Relaxed structures: P-3m1 HfS2(0001) on R-3m RbPrSe2(10-14)

11 cells of HfS2(0001) on 3 of RbPrSe2(10-14), with [5-4-10] along [20-2-1]; the film is strained by +2.1% and −3.7% in the plane and +1.0% along its normal. The learned potential PET-MAD placed the film on the substrate, for up to three pairs of terminations. DFT then relaxed up to 6 Å on each side of the interface, with the rest of the substrate held and the rest of the film rigid, and the same atoms of each slab alone.

The interface (44 Hf, 18 Pr, 18 Rb, 88 S and 36 Se atoms), relaxed in r2SCAN+rVV10:
204
Lattice="0 9.3979 0 -13.1334 0 0 0 0 53.76" pbc="T T F"
Se -13.13 1.775 6.848
Se -8.753 1.775 6.848
Se -4.375 1.775 6.848
Rb -10.939 8.479 6.913
Rb -6.561 8.479 6.913
Rb -2.183 8.479 6.913
Pr -10.945 3.685 7.23
Pr -6.567 3.685 7.23
Pr -2.189 3.685 7.23
Se -8.755 5.785 7.24
Se -4.378 5.785 7.24
Se 0 5.785 7.24
Se -10.945 3.831 10.141
Se -6.567 3.831 10.141
Se -2.189 3.831 10.141
Rb -13.132 1.173 10.243
Rb -8.754 1.173 10.243
Rb -4.377 1.173 10.243
Pr -8.757 5.929 10.233
Pr -4.379 5.929 10.233
Pr -0.002 5.929 10.233
Se -10.949 7.962 10.429
Se -6.571 7.962 10.429
Se -2.193 7.962 10.429
Se -8.756 5.931 13.287
Se -4.378 5.931 13.287
Se 0 5.931 13.287
Rb -10.944 3.28 13.48
Rb -6.567 3.28 13.48
Rb -2.189 3.28 13.48
Pr -10.944 7.979 13.48
Pr -6.567 7.979 13.48
Pr -2.189 7.979 13.48
Se -8.756 0.629 13.672
Se -4.378 0.629 13.672
Se 0 0.629 13.672
Se -10.944 7.97 16.483
Se -6.567 7.97 16.483
Se -2.189 7.97 16.483
Pr -8.756 0.62 16.676
Pr -4.378 0.62 16.676
Pr 0 0.62 16.676
Rb -8.756 5.319 16.676
Rb -4.378 5.319 16.676
Rb 0 5.319 16.676
Se -10.944 2.668 16.868
Se -6.567 2.668 16.868
Se -2.189 2.668 16.868
Se -8.758 0.602 19.698
Se -4.382 0.602 19.695
Se -0.003 0.6 19.699
Rb -6.57 7.376 19.845
Rb -2.189 7.373 19.849
Pr -10.949 2.619 19.899
Pr -6.571 2.622 19.894
Pr -2.189 2.621 19.889
Rb -10.949 7.378 19.861
Se -8.761 4.704 20.026
Se -4.381 4.702 20.02
Se -0.002 4.698 20.031
Se -10.943 2.722 22.881
Se -6.576 2.735 22.871
Se -2.206 2.712 22.858
Pr -13.132 4.776 22.928
Pr -8.76 4.808 22.914
Pr -4.377 4.782 22.905
Se -2.176 6.73 23.145
Se -6.557 6.752 23.142
Rb -4.363 0.066 23.242
Se -10.953 6.742 23.161
Rb -0.026 0.04 23.284
Rb -8.742 0.077 23.262
S -2.34 0.361 26.208
S -4.736 2.925 26.211
S -1.12 3.794 26.212
S -3.553 6.328 26.223
S -13.061 7.183 26.245
S -11.871 1.206 26.26
S -8.322 2.055 26.265
S -10.681 4.635 26.269
S -7.147 5.478 26.265
S -9.503 8.03 26.293
S -5.952 8.899 26.251
Hf -7.93 0.045 27.747
Hf -4.346 0.909 27.684
Hf -0.756 1.767 27.68
Hf -10.309 2.619 27.735
Hf -6.734 3.47 27.706
Hf -3.146 4.33 27.675
Hf -12.684 5.186 27.718
Hf -5.532 6.872 27.702
Hf -1.95 7.727 27.668
Hf -11.505 8.584 27.734
Hf -9.107 6.026 27.759
S -2.761 2.304 29.121
S -5.143 4.85 29.142
S -1.579 5.72 29.133
S -3.95 8.287 29.123
S -0.404 9.14 29.134
S -9.935 0.593 29.185
S -6.326 1.452 29.158
S -12.333 3.148 29.154
S -8.728 3.987 29.184
S -11.127 6.57 29.19
S -7.516 7.425 29.183
S -2.374 0.259 32.16
S -11.926 1.113 32.16
S -8.344 1.967 32.16
S -4.762 2.821 32.16
S -1.181 3.676 32.16
S -10.732 4.53 32.16
S -7.15 5.385 32.16
S -3.568 6.239 32.16
S -13.12 7.093 32.16
S -9.538 7.948 32.16
S -5.956 8.802 32.16
Hf -4.374 0.803 33.609
Hf -0.792 1.658 33.609
Hf -10.344 2.512 33.609
Hf -6.762 3.366 33.609
Hf -3.18 4.221 33.609
Hf -12.732 5.075 33.609
Hf -9.15 5.929 33.609
Hf -5.568 6.784 33.609
Hf -1.986 7.638 33.609
Hf -11.538 8.492 33.609
Hf -7.956 9.347 33.609
S -9.957 0.496 35.059
S -6.376 1.35 35.059
S -2.794 2.204 35.059
S -12.345 3.059 35.059
S -8.764 3.913 35.059
S -5.182 4.768 35.059
S -1.6 5.622 35.059
S -11.152 6.476 35.059
S -7.57 7.331 35.059
S -3.988 8.185 35.059
S -0.406 9.039 35.059
S -2.374 0.259 38.102
S -11.926 1.113 38.102
S -8.344 1.967 38.102
S -4.762 2.821 38.102
S -1.181 3.676 38.102
S -10.732 4.53 38.102
S -7.15 5.385 38.102
S -3.568 6.239 38.102
S -13.12 7.093 38.102
S -9.538 7.948 38.102
S -5.956 8.802 38.102
Hf -4.374 0.803 39.552
Hf -0.792 1.658 39.552
Hf -10.344 2.512 39.552
Hf -6.762 3.366 39.552
Hf -3.18 4.221 39.552
Hf -12.732 5.075 39.552
Hf -9.15 5.929 39.552
Hf -5.568 6.784 39.552
Hf -1.986 7.638 39.552
Hf -11.538 8.492 39.552
Hf -7.956 9.347 39.552
S -9.957 0.496 41.002
S -6.376 1.35 41.002
S -2.794 2.204 41.002
S -12.345 3.059 41.002
S -8.764 3.913 41.002
S -5.182 4.768 41.002
S -1.6 5.622 41.002
S -11.152 6.476 41.002
S -7.57 7.331 41.002
S -3.988 8.185 41.002
S -0.406 9.039 41.002
S -2.408 0.175 44.012
S -11.96 1.029 44.012
S -8.378 1.883 44.012
S -4.796 2.738 44.012
S -1.214 3.592 44.012
S -10.766 4.446 44.012
S -7.184 5.301 44.012
S -3.602 6.155 44.012
S -0.02 7.01 44.012
S -9.572 7.864 44.012
S -5.99 8.718 44.012
Hf -4.41 0.712 45.459
Hf -0.828 1.567 45.459
Hf -10.379 2.421 45.459
Hf -6.797 3.275 45.459
Hf -3.216 4.13 45.459
Hf -12.767 4.984 45.459
Hf -9.185 5.838 45.459
Hf -5.603 6.693 45.459
Hf -2.022 7.547 45.459
Hf -11.573 8.402 45.459
Hf -7.991 9.256 45.459
S -9.992 0.408 46.91
S -6.41 1.263 46.91
S -2.828 2.117 46.91
S -12.379 2.971 46.91
S -8.798 3.826 46.91
S -5.216 4.68 46.91
S -1.634 5.535 46.91
S -11.185 6.389 46.91
S -7.604 7.243 46.91
S -4.022 8.098 46.91
S -0.44 8.952 46.91

The strained slab of P-3m1 HfS2(0001) alone (44 Hf and 88 S atoms), relaxed in r2SCAN+rVV10:
132
Lattice="0 9.3979 0 -13.1334 0 0 0 0 34.56" pbc="T T F"
S -2.332 0.363 6.955
S -11.882 1.217 6.957
S -8.302 2.068 6.958
S -4.719 2.925 6.955
S -1.137 3.781 6.955
S -10.689 4.635 6.958
S -7.109 5.49 6.958
S -3.527 6.343 6.955
S -13.076 7.198 6.957
S -9.494 8.051 6.96
S -5.916 8.906 6.959
Hf -7.915 0.05 8.415
Hf -4.335 0.903 8.405
Hf -0.753 1.758 8.403
Hf -10.303 2.614 8.408
Hf -6.722 3.469 8.402
Hf -3.14 4.322 8.404
Hf -12.692 5.174 8.406
Hf -9.11 6.031 8.412
Hf -5.524 6.885 8.409
Hf -1.942 7.739 8.403
Hf -11.496 8.593 8.407
S -2.752 2.304 9.85
S -9.918 0.596 9.856
S -6.333 1.451 9.853
S -12.306 3.159 9.852
S -8.721 4.011 9.854
S -5.139 4.865 9.851
S -1.56 5.721 9.851
S -11.112 6.575 9.854
S -7.526 7.428 9.856
S -3.945 8.284 9.852
S -0.366 9.139 9.851
S -2.375 0.254 12.854
S -11.926 1.109 12.854
S -8.345 1.963 12.854
S -4.763 2.817 12.854
S -1.181 3.672 12.854
S -10.732 4.526 12.854
S -7.151 5.38 12.854
S -3.569 6.235 12.854
S -13.12 7.089 12.854
S -9.538 7.944 12.854
S -5.957 8.798 12.854
Hf -4.374 0.799 14.304
Hf -0.792 1.654 14.304
Hf -10.344 2.508 14.304
Hf -6.762 3.362 14.304
Hf -3.18 4.217 14.304
Hf -12.732 5.071 14.304
Hf -9.15 5.925 14.304
Hf -5.568 6.78 14.304
Hf -1.986 7.634 14.304
Hf -11.538 8.488 14.304
Hf -7.956 9.343 14.304
S -9.958 0.492 15.754
S -6.376 1.346 15.754
S -2.794 2.2 15.754
S -12.346 3.055 15.754
S -8.764 3.909 15.754
S -5.182 4.763 15.754
S -1.6 5.618 15.754
S -11.152 6.472 15.754
S -7.57 7.327 15.754
S -3.988 8.181 15.754
S -0.406 9.035 15.754
S -2.375 0.254 18.797
S -11.926 1.109 18.797
S -8.345 1.963 18.797
S -4.763 2.817 18.797
S -1.181 3.672 18.797
S -10.732 4.526 18.797
S -7.151 5.38 18.797
S -3.569 6.235 18.797
S -13.12 7.089 18.797
S -9.538 7.944 18.797
S -5.957 8.798 18.797
Hf -4.374 0.799 20.247
Hf -0.792 1.654 20.247
Hf -10.344 2.508 20.247
Hf -6.762 3.362 20.247
Hf -3.18 4.217 20.247
Hf -12.732 5.071 20.247
Hf -9.15 5.925 20.247
Hf -5.568 6.78 20.247
Hf -1.986 7.634 20.247
Hf -11.538 8.488 20.247
Hf -7.956 9.343 20.247
S -9.958 0.492 21.697
S -6.376 1.346 21.697
S -2.794 2.2 21.697
S -12.346 3.055 21.697
S -8.764 3.909 21.697
S -5.182 4.763 21.697
S -1.6 5.618 21.697
S -11.152 6.472 21.697
S -7.57 7.327 21.697
S -3.988 8.181 21.697
S -0.406 9.035 21.697
S -2.408 0.171 24.707
S -11.96 1.025 24.707
S -8.378 1.879 24.707
S -4.796 2.734 24.707
S -1.214 3.588 24.707
S -10.766 4.442 24.707
S -7.184 5.297 24.707
S -3.602 6.151 24.707
S -0.02 7.005 24.707
S -9.572 7.86 24.707
S -5.99 8.714 24.707
Hf -4.41 0.708 26.155
Hf -0.828 1.563 26.155
Hf -10.38 2.417 26.155
Hf -6.798 3.271 26.155
Hf -3.216 4.126 26.155
Hf -12.767 4.98 26.155
Hf -9.185 5.834 26.155
Hf -5.604 6.689 26.155
Hf -2.022 7.543 26.155
Hf -11.573 8.397 26.155
Hf -7.992 9.252 26.155
S -9.992 0.404 27.605
S -6.41 1.259 27.605
S -2.828 2.113 27.605
S -12.38 2.967 27.605
S -8.798 3.822 27.605
S -5.216 4.676 27.605
S -1.634 5.53 27.605
S -11.186 6.385 27.605
S -7.604 7.239 27.605
S -4.022 8.094 27.605
S -0.44 8.948 27.605
